Relaxed point defects in LaAlSi (I41md)

Each is one defect in a periodic cell, named by the atoms that it adds and removes. Nearby atoms may have rearranged, and its site needn't be the most stable one. Unless it was free, the lattice is the bulk crystal's, which may come from another functional.

One La vacancy (Al18La17Si18), relaxed in r2SCAN:
53
Lattice="6.5066 6.5066 7.3296 6.5066 -6.5066 7.3296 26.0265 0 14.6592" pbc="T T T"
Si 6.507 0 4.901
Al 8.682 0 6.104
La 6.507 -2.189 7.318
La 6.507 2.189 7.318
Si 8.673 0 8.542
Si 13.013 0 8.51
Si 8.717 -4.311 8.578
Si 8.717 4.311 8.578
Al 13.013 -2.174 9.739
Al 13.013 2.174 9.739
La 10.849 0 10.928
La 15.178 0 10.928
La 10.846 -4.33 10.995
La 15.181 -4.33 10.995
La 10.846 4.33 10.995
La 15.181 4.33 10.995
Si 13.013 -2.207 12.163
Si 17.297 -2.159 12.242
Si 13.013 2.207 12.163
Si 17.297 2.159 12.242
Al 19.52 -2.139 13.427
Al 19.52 2.139 13.427
Al 15.076 -1.885 13.488
Al 15.076 1.885 13.488
La 17.345 -4.321 14.634
La 17.345 4.321 14.634
La 17.376 0 14.687
La 21.663 0 14.687
Si 19.52 -2.161 15.873
Si 23.816 -2.196 15.908
Si 19.52 2.161 15.873
Si 23.816 2.196 15.908
Al 24.103 0 17.016
Al 27.95 0 17.016
Al 23.855 -4.351 17.114
Al 19.52 0 17.129
Al 23.855 4.351 17.114
La 26.026 -2.211 18.334
La 26.026 2.211 18.334
Si 23.86 0 19.498
Si 28.193 0 19.498
Si 28.249 -4.348 19.571
Si 28.249 4.348 19.571
Al 26.026 0 20.739
Al 30.47 -4.622 20.818
Al 30.358 0 20.763
Al 30.47 4.622 20.818
La 28.202 -2.185 21.964
La 28.202 2.185 21.964
Si 30.367 0 23.201
Al 34.704 -2.155 24.444
Al 34.704 2.155 24.444
La 32.533 0 25.642

One Al vacancy (Al17La18Si18), relaxed in r2SCAN:
53
Lattice="6.5066 6.5066 7.3296 6.5066 -6.5066 7.3296 26.0265 0 14.6592" pbc="T T T"
Al 2.213 0 2.454
Si 6.507 0 4.879
Al 8.67 0 6.077
La 6.507 -2.164 7.328
La 6.507 2.164 7.328
Si 8.673 0 8.54
Si 13.013 0 8.52
Si 8.681 -4.338 8.553
Si 8.681 4.338 8.553
Al 8.678 -2.173 9.772
Al 13.013 -2.122 9.778
Al 13.013 2.122 9.778
Al 8.678 2.173 9.772
La 10.854 -4.339 10.98
La 10.85 0 11
La 15.176 0 11
La 19.52 0 10.998
La 10.854 4.339 10.98
Si 13.013 -2.178 12.228
Si 17.348 -2.182 12.215
Si 13.013 2.178 12.228
Si 17.348 2.182 12.215
Al 15.189 -2.192 13.443
Al 19.52 -2.225 13.439
Al 15.189 2.192 13.443
Al 19.52 2.225 13.439
La 17.374 -4.392 14.632
La 17.361 0 14.627
La 21.678 0 14.627
La 17.374 4.392 14.632
La 26.026 0 14.673
Si 19.52 -2.191 15.875
Si 23.852 -2.169 15.883
Si 19.52 2.191 15.875
Si 23.852 2.169 15.883
Al 23.855 -4.334 17.102
Al 19.52 0 17.087
Al 23.814 0 17.113
Al 23.855 4.334 17.102
La 21.679 -2.168 18.31
La 26.026 -2.098 18.35
La 26.026 2.098 18.35
La 21.679 2.168 18.31
Si 28.198 -4.324 19.545
Si 23.853 0 19.547
Si 28.2 0 19.547
Si 28.198 4.324 19.545
Al 30.37 0 20.736
Al 30.358 -4.314 20.773
Al 30.358 4.314 20.773
La 28.172 -2.115 21.961
La 28.172 2.115 21.961
Si 30.366 0 23.2

One Si vacancy (Al18La18Si17), relaxed in r2SCAN:
53
Lattice="6.5066 6.5066 7.3296 6.5066 -6.5066 7.3296 26.0265 0 14.6592" pbc="T T T"
Al 2.209 0.001 2.47
Si 6.507 0.001 4.882
Al 8.668 0.001 6.083
Al 13.013 0.001 8.361
Si 8.685 0.001 8.545
Si 8.671 -4.343 8.562
Si 8.671 4.345 8.562
Al 13.013 -2.131 9.755
Al 13.013 2.133 9.755
La 10.852 -4.339 10.986
La 10.852 0.001 11.001
La 15.175 0.001 11.001
La 10.852 4.341 10.986
Si 13.013 -2.179 12.22
Si 17.345 -2.17 12.216
Si 13.013 2.181 12.22
Si 17.345 2.172 12.216
Al 15.177 -2.184 13.445
Al 19.52 -2.208 13.442
Al 15.177 2.186 13.445
Al 19.52 2.21 13.442
La 17.332 -4.337 14.624
La 17.355 0.001 14.632
La 21.685 0.001 14.632
La 17.332 4.339 14.624
La 26.027 0.001 14.671
Si 19.52 -2.171 15.878
Si 23.862 -2.161 15.892
Si 19.52 2.173 15.878
Si 23.862 2.163 15.892
Al 23.864 -4.33 17.107
Al 19.52 0.001 17.092
Al 23.818 0.001 17.13
Al 23.864 4.332 17.107
La 21.681 -2.166 18.315
La 21.681 2.168 18.315
La 26.027 -2.098 18.371
La 26.027 2.1 18.371
Si 28.202 -4.335 19.546
Si 28.202 4.337 19.546
Si 23.854 0.001 19.566
Si 28.2 0.001 19.566
Al 30.372 0.001 20.743
Al 30.369 -4.321 20.775
Al 30.369 4.323 20.775
La 28.214 -2.167 21.953
La 32.533 -2.162 21.994
La 28.214 2.169 21.953
La 32.533 2.164 21.994
Si 30.354 0.001 23.204
Al 34.696 -2.174 24.436
Al 34.696 2.176 24.436
La 32.533 0.001 25.65
